Relaxed crystal structures

Tl3(SeO4)2 (R-3m), relaxed in r2SCAN+rVV10:
{"group": "R-3m", "cell": {"a": 5.726, "c": 21.71}, "sites": [["Tl", "3a", 0, 0, 0], ["Tl", "6c", 0, 0, 0.1993], ["Se", "6c", 0, 0, 0.393], ["O", "6c", 0, 0, 0.3179], ["O", "18h", 0.1573, 0.8427, 0.5807]]}

Tl2Sr(SeO4)2 (R-3m), relaxed in r2SCAN+rVV10:
{"group": "R-3m", "cell": {"a": 5.694, "c": 22.034}, "sites": [["Sr", "3a", 0, 0, 0], ["Tl", "6c", 0, 0, 0.2], ["Se", "6c", 0, 0, 0.3964], ["O", "6c", 0, 0, 0.3217], ["O", "18h", 0.158, 0.842, 0.5789]]}

TlSbSe2 (C2/m), relaxed in r2SCAN+rVV10:
{"group": "I2/m", "cell": {"a": 12.016, "b": 4.104, "c": 9.073, "beta": 87.35}, "sites": [["Sb", "4i", 0.3607, 0, 0.1092], ["Tl", "4i", 0.3926, 0, 0.6295], ["Se", "4i", 0.1455, 0, 0.1498], ["Se", "4i", 0.1423, 0, 0.5995]]}

Tl(IO3)(SeO4) (P1), relaxed in r2SCAN+rVV10:
{"group": "P1", "cell": {"a": 5.027, "b": 5.123, "c": 6.998, "alpha": 84.41, "beta": 95.71, "gamma": 127.52}, "sites": [["Tl", "1a", 0, 0, 0], ["Se", "1a", 0.3064, 0.6755, 0.2756], ["O", "1a", 0.4976, 0.8147, 0.4836], ["O", "1a", 0.2189, 0.3075, 0.2644], ["O", "1a", 0.5275, 0.9218, 0.0919], ["O", "1a", 0.9567, 0.6462, 0.2458], ["I", "1a", 0.577, 0.3132, 0.6736], ["O", "1a", 0.5521, 0.4904, 0.8815], ["O", "1a", 0.1672, 0.9288, 0.7311], ["O", "1a", 0.8856, 0.257, 0.7672]]}

Tl(IO3)(SeO4) (P-1), relaxed in r2SCAN+rVV10:
{"group": "P-1", "cell": {"a": 5.024, "b": 7.267, "c": 8.862, "alpha": 100.58, "beta": 90.4, "gamma": 91.37}, "sites": [["Tl", "1a", 0, 0, 0], ["Tl", "1f", 0.5, 0, 0.5], ["Se", "2i", 0.019, 0.2664, 0.7081], ["I", "2i", 0.4964, 0.6889, 0.781], ["O", "2i", 0.0452, 0.4944, 0.7479], ["O", "2i", 0.1606, 0.1885, 0.5401], ["O", "2i", 0.1765, 0.1777, 0.8422], ["O", "2i", 0.2152, 0.1513, 0.2015], ["O", "2i", 0.3013, 0.7921, 0.304], ["O", "2i", 0.3285, 0.7894, 0.9553], ["O", "2i", 0.3312, 0.785, 0.6319]]}

Tl(IO3)(SeO4) (P-1), relaxed in r2SCAN+rVV10:
{"group": "P-1", "cell": {"a": 10.189, "b": 5.116, "c": 7.741, "alpha": 115.43, "beta": 64.74, "gamma": 123.72}, "sites": [["Tl", "2i", 0.7215, 0.4991, 0.0381], ["Se", "2i", 0.8802, 0.3364, 0.2918], ["O", "2i", 0.8464, 0.4662, 0.533], ["O", "2i", 0.8783, 0.9795, 0.2192], ["O", "2i", 0.0582, 0.5932, 0.1812], ["O", "2i", 0.7292, 0.3157, 0.2472], ["I", "2i", 0.3201, 0.2285, 0.3148], ["O", "2i", 0.4005, 0.9297, 0.1823], ["O", "2i", 0.52, 0.5793, 0.307], ["O", "2i", 0.2808, 0.1998, 0.0987]]}

Tl(IO3)(SeO4) (P21), relaxed in r2SCAN+rVV10:
{"group": "P2_1", "cell": {"a": 5.252, "b": 13.817, "c": 5.023, "beta": 128.97}, "sites": [["Tl", "2a", 0.2741, 0, 0.5717], ["Se", "2a", 0.9693, 0.1392, 0.8409], ["O", "2a", 0.1319, 0.2429, 1.0228], ["O", "2a", 0.6011, 0.1354, 0.7399], ["O", "2a", 0.1846, 0.0436, 0.077], ["O", "2a", 0.9503, 0.1249, 0.4991], ["I", "2a", 0.5707, 0.836, 0.1896], ["O", "2a", 0.7412, 0.9445, 0.138], ["O", "2a", 0.1868, 0.859, 0.7582], ["O", "2a", 0.487, 0.8815, 0.4622]]}

Tl(IO3)(SeO4) (P1), relaxed in r2SCAN+rVV10:
{"group": "P1", "cell": {"a": 5.123, "b": 4.489, "c": 6.998, "alpha": 89.97, "beta": 84.43, "gamma": 117.35}, "sites": [["Tl", "1a", 0, 0, 0], ["Se", "1a", 0.3692, 0.6935, 0.2756], ["O", "1a", 0.3172, 0.5023, 0.4837], ["O", "1a", 0.3942, 0.4724, 0.0919], ["O", "1a", 0.6896, 1.0432, 0.2457], ["O", "1a", 1.0886, 0.781, 0.2644], ["I", "1a", 0.7361, 0.4231, 0.6736], ["O", "1a", 0.3714, 0.1145, 0.7672], ["O", "1a", -0.0618, 0.4479, 0.8815], ["O", "1a", 0.7615, 0.8329, 0.7311]]}

Tl(IO3)(SeO4) (P21), relaxed in r2SCAN+rVV10:
{"group": "P2_1", "cell": {"a": 8.619, "b": 4.99, "c": 7.765, "beta": 117.64}, "sites": [["Tl", "2a", 0.7348, 0, -0.032], ["Se", "2a", 1.0057, 0.4915, 0.2704], ["O", "2a", 0.0893, 0.4812, 0.5063], ["O", "2a", 0.9843, 0.1827, 0.1828], ["O", "2a", 0.1476, 0.6564, 0.2209], ["O", "2a", 0.8098, 0.6338, 0.161], ["I", "2a", 0.4244, 0.5374, 0.657], ["O", "2a", 0.4916, 0.1902, 0.715], ["O", "2a", 0.6394, 0.6907, 0.7309], ["O", "2a", 0.4096, 0.6494, 0.8717]]}

Tl(IO3)(SeO4) (P-1), relaxed in r2SCAN+rVV10:
{"group": "P-1", "cell": {"a": 5.076, "b": 8.29, "c": 14.114, "alpha": 80.66, "beta": 88.5, "gamma": 89.11}, "sites": [["Tl", "2i", 0.0024, 0.0599, 0.2379], ["Tl", "2i", 0.4311, 0.4492, 0.727], ["Se", "2i", 0.4548, 0.8984, 0.3867], ["Se", "2i", 0.4902, 0.7269, 0.8946], ["I", "2i", 0.013, 0.3352, 0.4224], ["I", "2i", 0.0158, 0.7375, 0.1023], ["O", "2i", 0.1334, 0.7075, 0.6876], ["O", "2i", 0.1475, 0.9362, 0.1148], ["O", "2i", 0.162, 0.4692, 0.586], ["O", "2i", 0.1808, 0.5872, 0.1864], ["O", "2i", 0.1894, 0.2716, 0.1284], ["O", "2i", 0.223, 0.0804, 0.6307], ["O", "2i", 0.2622, 0.2377, 0.8139], ["O", "2i", 0.2943, 0.0756, 0.3477], ["O", "2i", 0.3316, 0.7715, 0.3211], ["O", "2i", 0.3385, 0.4044, 0.3806], ["O", "2i", 0.3425, 0.5693, 0.8623], ["O", "2i", 0.3746, 0.9014, 0.8337], ["O", "2i", 0.3941, 0.8379, 0.5002], ["O", "2i", 0.4407, 0.7224, 0.0101]]}
